Relaxed point defects in Ac3CsS2Sb2 (R-3m)

Each is one defect in a periodic cell, named by the atoms that it adds and removes. Nearby atoms may have rearranged, and its site needn't be the most stable one. Unless it was free, the lattice is the bulk crystal's, which may come from another functional.

Sb in place of one S atom (Ac48Cs16S31Sb33, charge -1), relaxed in r2SCAN+rVV10:
128
Lattice="-18.5795 0 0 -9.2898 -16.0903 0 -9.2898 5.3634 15.8029" pbc="T T T"
Ac -18.578 -0.001 0.022
Sb -27.868 -13.397 1.991
Sb -23.196 -13.393 1.972
Sb -18.578 -13.403 1.975
Sb -13.96 -13.392 1.975
Sb -25.546 -9.377 1.986
Sb -20.897 -9.389 1.974
Sb -16.26 -9.388 1.975
Sb -11.61 -9.378 1.988
Sb -23.231 -5.368 1.988
Sb -18.578 -5.395 1.974
Sb -13.926 -5.369 1.988
Sb -9.289 -5.363 1.995
Sb -20.912 -1.347 1.99
Sb -16.245 -1.348 1.99
Sb -11.604 -1.346 1.989
Sb -6.975 -1.345 1.987
Ac -27.869 -10.735 4.026
Ac -23.216 -10.713 4.014
Ac -18.579 -10.726 4.016
Ac -13.944 -10.714 4.015
Ac -25.547 -6.705 4.027
Ac -20.907 -6.719 4.015
Ac -16.249 -6.719 4.016
Ac -11.612 -6.704 4.029
Ac -23.218 -2.677 4.026
Ac -18.579 -2.743 4.043
Ac -13.941 -2.68 4.027
Ac -9.289 -2.682 4.029
Ac -11.595 1.343 4.014
Ac -6.982 1.342 4.016
Ac -16.202 1.371 4.043
Ac -2.376 1.372 4.043
S -20.896 -12.063 5.462
S -16.264 -12.064 5.464
S -25.512 -12 5.459
S -11.645 -11.997 5.46
S -18.579 -8.052 5.464
S -23.227 -8.043 5.477
S -13.93 -8.044 5.479
S -9.29 -8.044 5.477
S -20.945 -4.086 5.46
S -16.215 -4.087 5.462
S -11.609 -4.023 5.478
S -6.968 -4.024 5.477
S -13.856 -0.006 5.459
S -9.29 -0.004 5.478
S -4.721 -0.005 5.462
Sb -18.58 0.001 5.771
Cs -18.578 -13.405 7.886
Cs -25.543 -9.383 7.888
Cs -20.898 -9.388 7.886
Cs -16.259 -9.388 7.887
Cs -11.613 -9.382 7.887
Cs -23.225 -5.367 7.888
Cs -13.933 -5.368 7.888
Cs -9.289 -5.364 7.884
Cs -18.581 -5.317 7.878
Cs -11.606 -1.342 7.887
Cs -6.97 -1.341 7.888
Cs -23.183 2.66 7.879
Cs -13.976 2.659 7.878
Cs -27.868 -13.206 7.965
Cs -21.078 -1.439 7.964
Cs -16.081 -1.443 7.964
S -32.512 -10.726 10.297
S -27.868 -10.691 10.345
S -23.223 -10.729 10.299
S -18.577 -10.728 10.293
S -30.19 -6.705 10.301
S -25.545 -6.707 10.3
S -20.901 -6.707 10.297
S -16.257 -6.706 10.297
S -27.866 -2.683 10.301
S -23.254 -2.702 10.345
S -18.579 -2.709 10.332
S -13.901 -2.701 10.343
S -25.543 1.34 10.298
S -11.607 1.339 10.298
S -20.922 1.354 10.332
S -16.232 1.353 10.333
Ac -20.898 -12.069 11.745
Ac -16.256 -12.068 11.746
Ac -18.579 -8.049 11.746
Ac -18.578 -0.002 11.701
Ac -9.287 0.003 11.749
Ac -30.196 -12.068 11.758
Ac -25.54 -12.069 11.758
Ac -27.868 -8.033 11.761
Ac -23.22 -8.049 11.75
Ac -13.937 -8.047 11.75
Ac -25.556 -4.032 11.761
Ac -20.899 -4.03 11.758
Ac -16.258 -4.028 11.757
Ac -11.598 -4.03 11.761
Ac -23.223 0.002 11.757
Ac -13.928 0.003 11.757
Sb -30.194 -9.387 13.778
Sb -25.544 -9.388 13.779
Sb -20.898 -9.39 13.779
Sb -16.259 -9.389 13.779
Sb -27.868 -5.364 13.783
Sb -23.221 -5.369 13.779
Sb -18.578 -5.37 13.784
Sb -13.936 -5.366 13.778
Sb -25.546 -1.34 13.778
Sb -20.893 -1.338 13.775
Sb -16.262 -1.337 13.773
Sb -11.608 -1.339 13.779
Sb -23.228 2.683 13.784
Sb -18.58 2.671 13.775
Sb -13.928 2.683 13.784
Sb -9.287 2.685 13.779
Ac -30.192 -6.706 15.778
Ac -25.544 -6.707 15.778
Ac -20.897 -6.712 15.8
Ac -16.26 -6.711 15.8
Ac -27.868 -2.681 15.777
Ac -23.218 -2.682 15.782
Ac -18.577 -2.682 15.786
Ac -13.938 -2.679 15.781
Ac -25.549 1.346 15.801
Ac -20.901 1.339 15.787
Ac -16.256 1.34 15.786
Ac -11.607 1.347 15.8
Ac -23.231 5.363 15.8
Ac -18.58 5.358 15.783
Ac -13.926 5.363 15.801
